Relaxed structures: Pnma NiSi(001) on R-3m CdCl2(0001)

6 cells of NiSi(001) on 8 of CdCl2(0001), with [010] along [10-10]; the film is strained by +0.2% and −0.1% in the plane and +0.1% along its normal. The learned potential PET-MAD placed the film on the substrate, for up to three pairs of terminations. DFT then relaxed up to 6 Å on each side of the interface, with the rest of the substrate held and the rest of the film rigid, and the same atoms of each slab alone.

The interface (32 Cd, 64 Cl, 60 Ni and 60 Si atoms), relaxed in r2SCAN+rVV10:
216
Lattice="0 6.6513 0 -15.3605 0 0 0 0 48" pbc="T T F"
Cl -13.443 1.107 6.617
Cl -9.603 1.107 6.617
Cl -5.763 1.107 6.617
Cl -1.923 1.107 6.617
Cl -11.523 4.432 6.617
Cl -7.683 4.432 6.617
Cl -3.843 4.432 6.617
Cl -0.003 4.432 6.617
Cd -13.442 3.325 8.061
Cd -9.602 3.325 8.061
Cd -5.762 3.325 8.061
Cd -1.922 3.325 8.061
Cd -11.522 6.651 8.061
Cd -7.682 6.651 8.061
Cd -3.842 6.651 8.061
Cd -0.002 6.651 8.061
Cl -11.523 2.217 9.496
Cl -7.683 2.217 9.496
Cl -3.843 2.217 9.496
Cl -0.003 2.217 9.496
Cl -13.443 5.542 9.496
Cl -9.603 5.542 9.496
Cl -5.763 5.542 9.496
Cl -1.923 5.542 9.496
Cl -11.52 0 12.458
Cl -7.68 0 12.458
Cl -3.84 0 12.458
Cl 0 0 12.458
Cl -13.441 3.326 12.458
Cl -9.6 3.326 12.458
Cl -5.76 3.326 12.458
Cl -1.92 3.326 12.458
Cd -11.52 2.217 13.898
Cd -7.68 2.217 13.898
Cd -3.84 2.217 13.898
Cd 0 2.217 13.898
Cd -13.441 5.543 13.898
Cd -9.6 5.543 13.898
Cd -5.76 5.543 13.898
Cd -1.92 5.543 13.898
Cl -13.441 1.109 15.337
Cl -9.6 1.109 15.337
Cl -5.76 1.109 15.337
Cl -1.92 1.109 15.337
Cl -11.52 4.434 15.337
Cl -7.68 4.434 15.337
Cl -3.84 4.434 15.337
Cl 0 4.434 15.337
Cl -11.52 2.217 18.25
Cl -7.68 2.217 18.25
Cl -3.84 2.217 18.25
Cl 0 2.217 18.25
Cl -13.441 5.543 18.25
Cl -9.6 5.543 18.25
Cl -5.76 5.543 18.25
Cl -1.92 5.543 18.25
Cd -13.441 1.109 19.69
Cd -9.6 1.109 19.69
Cd -5.76 1.109 19.69
Cd -1.92 1.109 19.69
Cd -11.52 4.434 19.69
Cd -7.68 4.434 19.69
Cd -3.84 4.434 19.69
Cd 0 4.434 19.69
Cl -11.52 0 21.129
Cl -7.68 0 21.129
Cl -3.84 0 21.129
Cl 0 0 21.129
Cl -13.441 3.326 21.129
Cl -9.6 3.326 21.129
Cl -5.76 3.326 21.129
Cl -1.92 3.326 21.129
Cl -9.817 1.034 23.947
Cl -4.073 4.355 23.91
Cl -1.757 1.022 24.029
Cl -5.814 1.315 24.03
Cl -7.482 4.301 23.982
Cl -11.42 4.708 24.035
Cl -0.212 4.694 24.052
Cl -13.353 1.081 24.574
Cd -13.476 3.545 24.958
Cd -7.795 6.607 25.031
Cd -9.564 3.282 25.116
Cd -3.861 6.59 25.081
Cd -2.137 3.297 25.153
Cd -11.355 0.077 26.219
Cd -5.907 3.205 26.16
Cd -0.406 6.607 26.22
Cl -0.054 2.795 26.765
Cl -5.822 6.282 26.815
Cl -11.464 2.879 26.909
Cl -3.183 1.601 26.994
Cl -8.332 1.67 26.964
Cl -8.634 4.877 26.962
Cl -2.9 4.915 27.042
Cl -13.473 5.261 27
Si -5.385 3.187 28.686
Si -10.575 6.525 28.68
Si -0.415 6.538 28.805
Si -15.348 3.152 29.014
Si -5.37 6.482 29.035
Si -10.608 3.138 29.052
Ni -8.937 1.514 29.267
Ni -3.784 1.524 29.267
Ni -8.971 4.837 29.26
Ni -3.757 4.825 29.283
Ni -14.029 4.999 29.284
Ni -14.026 1.374 29.488
Ni -6.277 1.593 30.015
Ni -6.276 4.742 30.048
Ni -1.135 4.769 30.021
Ni -11.403 4.929 30.05
Ni -11.428 1.393 30.106
Ni -1.145 1.576 30.088
Si -12.927 3.188 30.382
Si -7.808 6.491 30.396
Si -2.666 6.501 30.425
Si -7.887 3.175 30.475
Si -2.756 3.171 30.502
Si -12.98 6.458 30.636
Si -9.669 1.489 31.476
Si -4.566 1.518 31.461
Si -14.81 4.842 31.486
Si -9.671 4.848 31.465
Si -4.555 4.821 31.474
Si -14.84 1.494 31.595
Ni -6.168 6.495 32.041
Ni -11.292 3.177 32.056
Ni -6.181 3.165 32.072
Ni -1.053 3.185 32.088
Ni -11.262 6.481 32.113
Ni -1.074 6.48 32.074
Ni -13.833 3.187 32.708
Ni -8.721 3.171 32.707
Ni -3.599 3.164 32.724
Ni -8.701 6.492 32.71
Ni -3.606 6.501 32.695
Ni -13.829 6.47 32.782
Si -12.223 1.519 33.325
Si -7.108 1.502 33.323
Si -1.991 1.502 33.324
Si -12.217 4.814 33.342
Si -7.107 4.834 33.321
Si -1.999 4.837 33.337
Si -10.396 3.168 34.245
Si -5.276 3.168 34.245
Si -0.156 3.168 34.245
Si -10.396 6.494 34.245
Si -5.276 6.494 34.245
Si -0.156 6.494 34.245
Ni -13.913 1.505 34.838
Ni -8.792 1.505 34.838
Ni -3.672 1.505 34.838
Ni -13.913 4.83 34.838
Ni -8.792 4.83 34.838
Ni -3.672 4.83 34.838
Ni -11.352 1.504 35.519
Ni -6.232 1.504 35.519
Ni -1.111 1.504 35.519
Ni -11.352 4.83 35.519
Ni -6.232 4.83 35.519
Ni -1.111 4.83 35.519
Si -12.956 3.167 36.111
Si -7.836 3.167 36.111
Si -2.716 3.167 36.111
Si -12.956 6.493 36.111
Si -7.836 6.493 36.111
Si -2.716 6.493 36.111
Si -14.792 1.507 37.022
Si -9.672 1.507 37.022
Si -4.552 1.507 37.022
Si -14.792 4.832 37.022
Si -9.672 4.832 37.022
Si -4.552 4.832 37.022
Ni -11.269 3.169 37.619
Ni -6.149 3.169 37.619
Ni -1.028 3.169 37.619
Ni -11.269 6.495 37.619
Ni -6.149 6.495 37.619
Ni -1.028 6.495 37.619
Ni -13.849 3.169 38.28
Ni -8.729 3.169 38.28
Ni -3.609 3.169 38.28
Ni -13.849 6.495 38.28
Ni -8.729 6.495 38.28
Ni -3.609 6.495 38.28
Si -12.258 1.506 38.834
Si -7.138 1.506 38.834
Si -2.018 1.506 38.834
Si -12.258 4.832 38.834
Si -7.138 4.832 38.834
Si -2.018 4.832 38.834
Si -10.403 3.17 39.851
Si -5.283 3.17 39.851
Si -0.162 3.17 39.851
Si -10.403 6.496 39.851
Si -5.283 6.496 39.851
Si -0.162 6.496 39.851
Ni -13.959 1.507 40.327
Ni -8.838 1.507 40.327
Ni -3.718 1.507 40.327
Ni -13.959 4.833 40.327
Ni -8.838 4.833 40.327
Ni -3.718 4.833 40.327
Ni -11.447 1.507 40.988
Ni -6.327 1.507 40.988
Ni -1.207 1.507 40.988
Ni -11.447 4.833 40.988
Ni -6.327 4.833 40.988
Ni -1.207 4.833 40.988
Si -12.933 3.168 41.407
Si -7.812 3.168 41.407
Si -2.692 3.168 41.407
Si -12.933 6.494 41.407
Si -7.812 6.494 41.407
Si -2.692 6.494 41.407

The strained slab of Pnma NiSi(001) alone (60 Ni and 60 Si atoms), relaxed in r2SCAN+rVV10:
120
Lattice="0 6.6513 0 -15.3605 0 0 0 0 25.92" pbc="T T F"
Si -15.097 3.169 6.574
Si -9.94 3.169 6.605
Si -4.84 6.495 6.578
Si -5.503 3.169 6.968
Si -10.609 6.495 6.97
Si -0.428 6.495 6.992
Ni -14.042 1.294 7.234
Ni -8.875 1.308 7.205
Ni -3.77 1.701 7.207
Ni -3.77 4.637 7.207
Ni -14.042 5.044 7.234
Ni -8.875 5.031 7.205
Ni -6.247 1.233 7.755
Ni -11.367 1.787 7.755
Ni -1.143 1.789 7.76
Ni -1.143 4.55 7.761
Ni -11.367 4.552 7.756
Ni -6.247 5.105 7.755
Si -7.765 3.169 8.125
Si -2.684 6.495 8.142
Si -13.099 3.169 8.313
Si -12.751 6.495 8.287
Si -2.774 3.169 8.524
Si -7.873 6.495 8.522
Si -14.861 1.517 9.345
Si -9.712 1.544 9.326
Si -4.604 1.486 9.33
Si -14.861 4.82 9.345
Si -9.712 4.793 9.326
Si -4.604 4.85 9.33
Ni -6.203 3.168 9.85
Ni -1.075 6.494 9.845
Ni -11.309 3.168 9.937
Ni -11.258 6.494 9.91
Ni -1.041 3.168 9.964
Ni -6.146 6.494 9.968
Ni -13.842 3.168 10.585
Ni -8.726 3.168 10.581
Ni -3.623 3.168 10.622
Ni -13.849 6.494 10.562
Ni -8.732 6.494 10.617
Ni -3.597 6.494 10.573
Si -12.243 1.495 11.182
Si -7.12 1.526 11.183
Si -2.003 1.488 11.183
Si -12.244 4.841 11.182
Si -7.12 4.81 11.183
Si -2.003 4.849 11.184
Si -10.406 3.168 12.105
Si -5.286 3.168 12.105
Si -0.166 3.168 12.105
Si -10.406 6.493 12.105
Si -5.286 6.493 12.105
Si -0.166 6.493 12.105
Ni -13.922 1.504 12.697
Ni -8.802 1.504 12.697
Ni -3.682 1.504 12.697
Ni -13.922 4.83 12.697
Ni -8.802 4.83 12.697
Ni -3.682 4.83 12.697
Ni -11.361 1.504 13.379
Ni -6.241 1.504 13.379
Ni -1.121 1.504 13.379
Ni -11.361 4.829 13.379
Ni -6.241 4.829 13.379
Ni -1.121 4.829 13.379
Si -12.966 3.167 13.971
Si -7.846 3.167 13.971
Si -2.726 3.167 13.971
Si -12.966 6.493 13.971
Si -7.846 6.493 13.971
Si -2.726 6.493 13.971
Si -14.802 1.506 14.882
Si -9.682 1.506 14.882
Si -4.562 1.506 14.882
Si -14.802 4.832 14.882
Si -9.682 4.832 14.882
Si -4.562 4.832 14.882
Ni -11.279 3.169 15.478
Ni -6.158 3.169 15.478
Ni -1.038 3.169 15.478
Ni -11.279 6.494 15.478
Ni -6.158 6.494 15.478
Ni -1.038 6.494 15.478
Ni -13.859 3.169 16.14
Ni -8.739 3.169 16.14
Ni -3.619 3.169 16.14
Ni -13.859 6.494 16.14
Ni -8.739 6.494 16.14
Ni -3.619 6.494 16.14
Si -12.268 1.506 16.693
Si -7.148 1.506 16.693
Si -2.027 1.506 16.693
Si -12.268 4.832 16.693
Si -7.148 4.832 16.693
Si -2.027 4.832 16.693
Si -10.413 3.17 17.711
Si -5.292 3.17 17.711
Si -0.172 3.17 17.711
Si -10.413 6.495 17.711
Si -5.292 6.495 17.711
Si -0.172 6.495 17.711
Ni -13.968 1.507 18.186
Ni -8.848 1.507 18.186
Ni -3.728 1.507 18.186
Ni -13.968 4.833 18.186
Ni -8.848 4.833 18.186
Ni -3.728 4.833 18.186
Ni -11.457 1.507 18.847
Ni -6.337 1.507 18.847
Ni -1.216 1.507 18.847
Ni -11.457 4.833 18.847
Ni -6.337 4.833 18.847
Ni -1.216 4.833 18.847
Si -12.942 3.168 19.267
Si -7.822 3.168 19.267
Si -2.702 3.168 19.267
Si -12.942 6.494 19.267
Si -7.822 6.494 19.267
Si -2.702 6.494 19.267
